Relaxed surfaces of Re2WC2 (P63/mmc)

Miller indices refer to the conventional cell with roughly a = 2.9 Å, c = 15.6 Å. A slab's termination, or an adsorbate's site, needn't be the most stable one. Unless it was free, the lattice is the bulk crystal's, which may come from another functional.

A (10-10) slab (20 C, 20 Re and 10 W atoms), relaxed in r2SCAN:
50
Lattice="2.8678 0 0 0 15.5537 0 0 0 25.5022" pbc="T T F"
W 1.434 11.665 7.417
C 1.434 2.394 7.54
C 1.434 5.382 7.54
Re 1.434 8.856 7.516
Re 1.434 14.475 7.516
W 0 3.888 8.115
Re 0 1.104 8.215
Re 0 6.673 8.215
C 0 10.245 8.171
C 0 13.086 8.171
Re 0 8.86 9.846
W 0 11.665 9.85
Re 0 14.471 9.846
C 0 2.466 9.863
C 0 5.311 9.863
Re 1.434 1.072 10.674
W 1.434 3.888 10.659
Re 1.434 6.705 10.674
C 1.434 10.227 10.692
C 1.434 13.104 10.692
C 1.434 2.448 12.331
C 1.434 5.329 12.331
Re 1.434 8.842 12.346
Re 1.434 14.489 12.346
W 1.434 11.665 12.35
Re 0 1.065 13.156
W 0 3.888 13.152
Re 0 6.712 13.156
C 0 10.225 13.172
C 0 13.106 13.172
C 0 2.45 14.81
C 0 5.327 14.81
Re 0 8.849 14.828
W 0 11.665 14.843
Re 0 14.482 14.828
C 1.434 10.243 15.639
C 1.434 13.088 15.639
Re 1.434 1.083 15.656
W 1.434 3.888 15.652
Re 1.434 6.694 15.656
C 1.434 2.468 17.331
C 1.434 5.309 17.331
Re 1.434 8.881 17.288
Re 1.434 14.45 17.288
W 1.434 11.665 17.387
Re 0 1.079 17.986
Re 0 6.698 17.986
C 0 10.171 17.962
C 0 13.159 17.962
W 0 3.888 18.085

A (10-11) slab (20 C, 20 Re and 10 W atoms), relaxed in r2SCAN:
50
Lattice="2.8678 0 0 1.4339 15.7508 0 0 0 27.0489" pbc="T T F"
C 1.434 2.122 7.583
C 1.434 5.108 8.016
Re 2.868 0.833 8.092
W 2.868 3.596 8.37
Re 1.434 8.563 8.501
W 1.434 11.371 8.849
Re 2.868 6.324 8.88
Re 1.434 14.201 9.316
C 2.868 9.842 9.363
C 2.868 12.686 9.752
C 2.868 1.867 9.86
C 2.868 4.7 10.294
Re 1.434 0.391 10.469
Re 2.868 8.223 10.813
W 1.434 3.182 10.871
W 2.868 11.004 11.233
Re 1.434 5.961 11.305
Re 2.868 13.782 11.698
C 1.434 9.451 11.853
C 1.434 1.503 12.312
C 1.434 12.293 12.291
C 1.434 4.345 12.743
Re 2.868 0.013 12.899
W 2.868 2.796 13.339
Re 1.434 7.813 13.279
W 1.434 10.605 13.71
Re 2.868 5.588 13.769
Re 1.434 13.388 14.15
C 2.868 9.056 14.306
C 2.868 11.898 14.737
C 2.868 1.108 14.758
C 2.868 3.95 15.195
Re 2.868 15.37 15.35
Re 2.868 7.44 15.744
W 1.434 2.397 15.816
Re 1.434 5.178 16.236
W 2.868 10.22 16.178
Re 2.868 13.01 16.58
C 1.434 8.701 16.755
C 1.434 11.534 17.189
C 1.434 0.715 17.297
C 1.434 3.559 17.686
Re 1.434 14.951 17.733
W 2.868 2.03 18.2
Re 1.434 7.077 18.169
Re 2.868 4.838 18.548
W 1.434 9.805 18.679
C 2.868 8.293 19.033
Re 1.434 12.568 18.957
C 2.868 11.279 19.466

A (20-21) slab (36 C, 36 Re and 18 W atoms), relaxed in r2SCAN:
90
Lattice="2.8678 0 0 1.4339 31.2064 0 0 0 26.3167" pbc="T T F"
C 1.434 2.216 7.605
C 1.434 5.229 7.791
Re 1.434 8.717 8.011
W 1.434 11.538 8.122
Re 2.868 0.972 8.216
W 2.868 3.748 8.268
Re 1.434 14.349 8.445
Re 2.868 6.51 8.555
C 2.868 10.063 8.762
C 1.434 17.816 8.763
C 2.868 12.904 8.976
C 1.434 20.792 9.014
Re 2.868 16.472 9.324
Re 1.434 24.25 9.255
W 1.434 27.063 9.391
W 2.868 19.259 9.461
Re 1.434 29.907 9.639
Re 2.868 22.029 9.789
C 2.868 2.147 9.892
C 2.868 25.583 10.028
C 2.868 5.005 10.093
C 2.868 28.436 10.199
Re 2.868 8.551 10.336
W 2.868 11.353 10.543
Re 1.434 0.725 10.623
W 1.434 3.538 10.791
Re 2.868 14.156 10.76
Re 1.434 6.341 11.004
C 2.868 17.69 11.088
C 1.434 9.858 11.277
C 2.868 20.534 11.328
C 1.434 12.725 11.493
Re 2.868 24.079 11.587
Re 1.434 16.242 11.78
W 2.868 26.882 11.809
W 1.434 19.048 12.005
Re 2.868 29.682 12.052
Re 1.434 21.86 12.239
C 1.434 1.981 12.365
C 1.434 25.379 12.536
C 1.434 4.851 12.564
Re 1.434 8.346 12.827
C 1.434 28.247 12.762
W 1.434 11.161 13.036
Re 2.868 0.542 13.069
Re 1.434 13.974 13.247
W 2.868 3.355 13.281
Re 2.868 6.17 13.489
C 1.434 17.476 13.555
C 2.868 9.665 13.753
C 1.434 20.344 13.78
C 2.868 12.535 13.952
Re 1.434 23.863 14.078
Re 2.868 16.041 14.265
W 1.434 26.675 14.312
W 2.868 18.84 14.507
Re 1.434 29.481 14.537
Re 2.868 21.643 14.729
C 2.868 1.791 14.824
C 2.868 4.658 15.04
C 2.868 25.189 14.989
C 2.868 28.033 15.228
Re 2.868 8.175 15.312
W 2.868 10.978 15.525
Re 1.434 0.36 15.556
Re 2.868 13.791 15.694
W 1.434 3.164 15.774
Re 1.434 5.965 15.981
C 2.868 17.286 16.118
C 1.434 9.511 16.223
C 2.868 20.14 16.289
C 1.434 12.369 16.424
Re 2.868 23.693 16.527
Re 1.434 15.815 16.677
W 1.434 18.66 16.925
W 2.868 26.464 16.856
Re 2.868 29.251 16.993
Re 1.434 21.472 17.062
C 1.434 1.612 17.341
C 1.434 24.931 17.303
C 1.434 4.453 17.555
C 1.434 27.906 17.554
Re 1.434 8.006 17.762
Re 2.868 0.167 17.872
W 1.434 10.768 18.049
Re 1.434 13.544 18.101
W 2.868 2.978 18.195
Re 2.868 5.799 18.306
C 2.868 9.287 18.525
C 2.868 12.3 18.712

A (10-12) slab (20 C, 20 Re and 10 W atoms), relaxed in r2SCAN with the first 20 atoms held:
50
Lattice="2.8678 0 0 0 16.3276 0 0 0 26.2893" pbc="T T F"
C 1.434 8.479 10.944
C 1.434 3.316 11.033
W 0 1.689 11.383
Re 0 12.792 11.452
C 1.434 11.227 11.822
Re 1.434 6.662 12.102
Re 0 4.377 12.241
C 0 16.139 12.521
Re 1.434 14.574 12.89
W 1.434 9.349 12.96
C 0 7.723 13.31
C 0 2.56 13.399
W 1.434 0.934 13.749
Re 1.434 12.037 13.818
C 0 10.472 14.188
Re 0 5.906 14.468
Re 1.434 3.621 14.607
C 1.434 15.383 14.887
W 0 8.594 15.326
Re 0 13.818 15.256
Re 1.434 8.035 7.483
Re 0 5.922 7.672
C 0 1.15 8
W 1.434 10.829 8.274
Re 1.434 16.112 8.281
C 0 9.255 8.502
C 0 4.098 8.647
W 1.434 2.475 8.968
Re 1.434 13.557 9.146
C 0 12 9.367
Re 0 7.403 9.735
Re 1.434 5.11 9.911
C 1.434 0.546 10.183
W 0 10.099 10.57
Re 0 15.316 10.557
C 1.434 7.002 15.671
C 1.434 1.82 15.752
W 0 0.166 16.121
Re 0 11.3 16.157
C 1.434 9.744 16.529
Re 1.434 5.164 16.825
Re 0 2.827 16.939
C 0 14.635 17.352
Re 1.434 13.076 17.553
W 1.434 7.801 17.735
C 0 6.239 17.851
C 0 1.037 18.049
Re 1.434 10.503 18.43
W 1.434 15.859 18.405
C 0 9.14 18.727

A (10-13) slab (20 C, 20 Re and 10 W atoms), relaxed in r2SCAN:
50
Lattice="2.8678 0 0 1.4339 17.2462 0 0 0 25.566" pbc="T T F"
W 1.434 10.009 7.436
C 2.868 8.484 7.591
C 2.868 16.747 8.025
Re 1.434 15.348 8.117
Re 1.434 4.338 8.391
Re 2.868 6.541 8.446
C 2.868 11.098 8.639
Re 1.434 12.672 8.646
C 1.434 2.368 9.044
W 2.868 0.697 9.145
W 2.868 9.087 9.623
C 1.434 7.43 9.777
C 1.434 15.848 10.098
Re 2.868 14.256 10.265
Re 2.868 3.18 10.465
Re 1.434 5.471 10.637
Re 2.868 11.628 10.808
C 1.434 10.051 10.991
C 2.868 1.224 11.284
W 2.868 16.837 11.423
W 1.434 7.996 11.885
C 2.868 6.374 12.023
C 2.868 14.795 12.335
Re 1.434 13.211 12.5
Re 1.434 2.122 12.679
Re 2.868 4.394 12.887
Re 1.434 10.552 13.066
C 2.868 8.968 13.231
C 1.434 0.143 13.543
W 1.434 15.767 13.681
W 2.868 6.926 14.143
C 1.434 5.293 14.282
C 1.434 13.712 14.575
Re 2.868 12.134 14.758
Re 2.868 1.045 14.929
Re 1.434 3.336 15.101
Re 2.868 9.507 15.301
C 1.434 7.915 15.468
C 1.434 16.333 15.789
W 2.868 14.676 15.943
W 1.434 5.819 16.421
C 2.868 4.148 16.522
Re 1.434 11.09 16.92
C 2.868 12.664 16.927
Re 2.868 17.221 17.12
Re 2.868 2.178 17.175
Re 1.434 8.414 17.449
C 2.868 7.015 17.541
C 2.868 15.279 17.975
W 1.434 13.754 18.13

A (20-23) slab (36 C, 36 Re and 18 W atoms), relaxed in r2SCAN with the first 36 atoms held:
90
Lattice="2.8678 0 0 1.4339 31.9873 0 0 0 26.4822" pbc="T T F"
C 1.434 25.26 11.194
Re 2.868 7.83 11.276
Re 2.868 29.6 11.382
Re 2.868 15.778 11.477
Re 1.434 5.561 11.584
C 1.434 20.118 11.665
W 2.868 10.573 11.933
C 1.434 28.066 11.866
W 2.868 18.522 12.134
C 1.434 1.029 12.201
C 1.434 8.977 12.402
Re 1.434 23.534 12.483
Re 2.868 13.317 12.59
Re 1.434 31.483 12.685
Re 2.868 21.265 12.791
C 1.434 3.835 12.873
C 1.434 11.783 13.074
W 1.434 26.277 13.14
W 2.868 2.239 13.342
C 2.868 16.733 13.408
C 2.868 24.682 13.609
Re 1.434 7.251 13.691
Re 1.434 29.021 13.798
Re 1.434 15.2 13.892
Re 2.868 4.982 13.999
C 2.868 19.539 14.08
W 1.434 9.995 14.348
C 2.868 27.488 14.282
W 1.434 17.943 14.549
C 2.868 0.45 14.616
C 2.868 8.399 14.817
Re 2.868 22.955 14.899
Re 1.434 12.738 15.005
Re 2.868 30.904 15.1
Re 1.434 20.687 15.206
C 2.868 3.256 15.288
C 1.434 2.003 7.562
Re 2.868 0.672 7.966
C 1.434 4.954 8.227
W 1.434 27.337 8.389
W 2.868 3.414 8.457
C 2.868 17.746 8.766
C 2.868 25.86 8.85
Re 1.434 8.365 8.995
Re 1.434 30.171 9.034
Re 2.868 6.098 9.187
Re 1.434 16.411 9.162
C 2.868 20.696 9.432
C 2.868 28.634 9.354
W 1.434 11.128 9.572
W 1.434 19.149 9.666
C 2.868 1.577 9.805
C 2.868 9.562 9.964
Re 2.868 24.164 10.093
Re 1.434 13.91 10.226
Re 1.434 0.053 10.297
Re 1.434 21.844 10.375
C 2.868 4.377 10.467
C 2.868 12.369 10.569
W 2.868 26.875 10.713
W 1.434 2.814 10.914
C 1.434 17.301 11.007
C 2.868 11.213 15.474
W 2.868 25.7 15.563
W 1.434 1.667 15.781
C 1.434 16.147 15.912
C 1.434 24.137 16.014
Re 2.868 6.691 16.07
Re 2.868 28.458 16.179
Re 2.868 14.606 16.257
Re 1.434 4.418 16.413
C 1.434 18.951 16.522
C 1.434 26.936 16.674
W 2.868 9.387 16.821
W 2.868 17.386 16.912
C 2.868 31.85 17.12
C 1.434 7.79 17.255
Re 2.868 12.114 17.32
Re 1.434 22.413 17.295
Re 2.868 20.15 17.488
Re 1.434 30.315 17.457
C 1.434 10.77 17.696
C 1.434 2.664 17.776
W 1.434 25.096 18.021
W 2.868 1.113 18.126
C 2.868 23.56 18.253
Re 1.434 6.045 18.364
Re 1.434 27.835 18.513
Re 2.868 3.953 18.706
C 2.868 26.509 18.921

A (20-25) slab (36 C, 36 Re and 18 W atoms), relaxed in r2SCAN with the first 40 atoms held:
90
Lattice="2.8678 0 0 1.4339 33.4945 0 0 0 25.3119" pbc="T T F"
Re 2.868 12.226 10.723
C 1.434 19.09 10.788
W 2.868 25.893 10.83
Re 2.868 3.776 10.915
Re 1.434 6.065 10.937
C 1.434 32.697 10.872
C 1.434 10.639 10.98
W 2.868 17.443 11.022
C 1.434 24.246 11.064
Re 2.868 31.109 11.129
C 2.868 1.882 11.941
Re 2.868 28.513 11.876
W 1.434 8.685 11.983
C 2.868 15.489 12.025
Re 2.868 20.063 12.068
Re 1.434 22.352 12.091
C 1.434 26.926 12.134
W 1.434 0.235 12.175
C 2.868 7.039 12.217
Re 1.434 13.902 12.283
Re 1.434 11.306 13.029
C 2.868 18.169 13.095
W 1.434 24.972 13.136
Re 1.434 2.855 13.221
Re 2.868 5.145 13.244
C 2.868 31.776 13.178
C 2.868 9.718 13.287
W 1.434 16.522 13.329
C 2.868 23.325 13.37
Re 1.434 30.189 13.436
C 1.434 0.961 14.248
Re 1.434 27.592 14.182
W 2.868 7.765 14.29
C 1.434 14.568 14.332
Re 1.434 19.142 14.375
Re 2.868 21.431 14.397
C 2.868 26.005 14.44
C 1.434 6.118 14.524
W 1.434 32.809 14.482
Re 2.868 12.981 14.589
W 1.434 10.393 7.435
C 2.868 17.137 7.593
C 2.868 8.877 7.682
Re 1.434 15.756 7.794
Re 1.434 13.124 8.484
C 2.868 11.555 8.573
W 1.434 26.701 8.592
Re 2.868 6.99 8.667
W 1.434 18.402 8.673
C 2.868 19.973 8.656
Re 1.434 4.78 8.77
C 2.868 25.174 8.839
C 2.868 33.448 8.754
Re 1.434 32.055 8.927
C 1.434 2.86 9.579
Re 1.434 29.418 9.634
W 2.868 9.613 9.671
C 1.434 16.382 9.744
C 2.868 27.846 9.727
W 2.868 1.199 9.808
Re 1.434 20.971 9.755
Re 2.868 23.309 9.821
C 1.434 7.96 9.929
Re 2.868 14.801 10.003
Re 2.868 10.404 15.309
C 1.434 17.246 15.385
Re 2.868 1.945 15.525
Re 1.434 4.248 15.519
W 2.868 24.008 15.499
C 1.434 8.821 15.568
W 2.868 15.593 15.642
C 1.434 30.827 15.572
C 1.434 22.34 15.732
Re 2.868 29.257 15.691
Re 2.868 26.64 16.385
Re 1.434 20.426 16.545
C 2.868 0.016 16.613
W 1.434 6.814 16.644
Re 2.868 18.215 16.643
C 1.434 25.246 16.555
C 2.868 13.649 16.74
W 2.868 31.924 16.735
Re 1.434 12.081 16.826
C 2.868 5.166 16.851
Re 1.434 9.455 17.519
C 2.868 16.33 17.632
Re 1.434 1.149 17.726
Re 2.868 3.273 17.69
C 2.868 8.068 17.701
W 1.434 14.813 17.876

A (10-15) slab (24 C, 24 Re and 12 W atoms), relaxed in r2SCAN:
60
Lattice="2.8678 0 0 1.4339 19.9029 0 0 0 25.1293" pbc="T T F"
Re 2.868 4.222 7.541
C 2.868 12.342 7.538
W 1.434 0.495 7.607
C 1.434 8.604 7.67
C 2.868 2.144 7.759
Re 1.434 13.782 7.774
Re 1.434 16.632 7.812
W 2.868 10.12 7.868
C 2.868 18.217 7.911
Re 1.434 6.394 8.07
Re 1.434 2.652 9.327
C 1.434 10.743 9.423
C 2.868 6.965 9.545
W 1.434 18.813 9.486
Re 2.868 12.334 9.638
C 1.434 0.552 9.707
Re 2.868 15.042 9.675
W 1.434 8.617 9.788
C 1.434 16.628 9.842
Re 2.868 4.86 9.967
Re 2.868 1.12 11.254
C 2.868 9.223 11.367
W 2.868 17.264 11.429
C 1.434 5.425 11.518
Re 1.434 10.782 11.578
Re 1.434 13.513 11.621
C 1.434 18.891 11.667
W 2.868 7.034 11.753
C 2.868 15.093 11.822
Re 1.434 3.293 11.941
Re 2.868 19.467 13.188
C 1.434 7.667 13.307
W 1.434 15.727 13.377
C 2.868 3.869 13.462
Re 2.868 9.247 13.508
Re 2.868 11.979 13.551
C 2.868 17.335 13.611
W 1.434 5.496 13.7
C 1.434 13.537 13.762
Re 2.868 1.738 13.875
Re 1.434 17.9 15.163
C 2.868 6.132 15.287
W 2.868 14.143 15.341
C 1.434 2.306 15.423
Re 1.434 7.718 15.455
Re 1.434 10.426 15.491
W 2.868 3.947 15.644
C 1.434 15.795 15.584
C 2.868 12.017 15.707
Re 1.434 0.205 15.802
Re 2.868 16.366 17.059
C 1.434 4.543 17.218
Re 2.868 6.129 17.318
W 1.434 12.64 17.261
C 2.868 0.714 17.371
Re 2.868 8.978 17.355
W 1.434 2.362 17.522
C 2.868 14.156 17.459
C 1.434 10.419 17.591
Re 1.434 18.538 17.588
